Relaxed structures from a DFT study of the aqueous cleavage of the Si-N bond of SiF3-NHSiH3 (a cluster model of silicon nitride) by HF2⁻; no further explicit waters

They can include metastable forms and fragments. Learned potentials proposed many of the starting structures.

The reactants' complex (5 F, 5 H, 1 N and 2 Si atoms, charge -1, singlet), relaxed in B3LYP-D4 in a continuum of water:
13
pbc="F F F"
F 1.782 -1.766 1.033
Si 0.409 -1.377 0.324
F -0.733 -2.018 1.239
F 0.337 -2.234 -1.021
N 0.284 0.258 0.081
Si 1.25 1.594 0.641
F -2.957 -1.306 -1.352
F -1.924 0.749 -1.45
H -0.542 0.525 -0.507
H 0.402 2.561 1.38
H 2.302 1.061 1.535
H 1.878 2.303 -0.5
H -2.487 -0.35 -1.404

The products' complex (5 F, 5 H, 1 N and 2 Si atoms, charge -1, singlet), relaxed in B3LYP-D4 in a continuum of water:
13
pbc="F F F"
F 0.178 1.223 1.227
Si 1.206 0.088 1.791
F 2.573 0.524 2.566
F 2.031 0.126 0.322
N -0.053 -0.292 -1.906
Si -1.648 -0.064 -1.295
F 0.379 0.057 3.248
F 0.881 -1.494 1.561
H 0.743 -0.082 -1.303
H -2.058 1.347 -1.034
H -2.599 -0.615 -2.295
H -1.781 -0.808 -0.018
H 0.146 -0.01 -2.865

An intermediate (5 F, 5 H, 1 N and 2 Si atoms, charge -1, singlet), relaxed in B3LYP-D4 in a continuum of water:
13
pbc="F F F"
F -0.54 2.143 -0.857
Si -1.034 0.655 -0.386
F -1.851 -0.126 -1.57
F -2.466 1.291 0.232
N -0.586 -0.075 1.094
Si 0.822 -1.015 1.467
F 0.458 0.017 -1.097
F 1.592 0.591 -3.21
H -1.242 0.06 1.862
H 0.926 -2.253 0.654
H 0.701 -1.409 2.895
H 2.087 -0.256 1.303
H 1.132 0.379 -2.388

An intermediate (5 F, 5 H, 1 N and 2 Si atoms, charge -1, singlet), relaxed in B3LYP-D4 in a continuum of water:
13
pbc="F F F"
F 0.016 -0.953 -1.961
Si 0.32 -1.335 -0.334
F 0.127 -2.984 -0.605
F -1.338 -1.131 0.008
N 0.56 0.608 -0.015
Si -0.879 1.556 0.509
F 1.986 -1.4 -0.654
F 0.621 -1.562 1.321
H 1.313 0.709 0.676
H -0.418 2.95 0.715
H -1.884 1.525 -0.568
H -1.368 1.009 1.787
H 0.945 1.01 -0.878
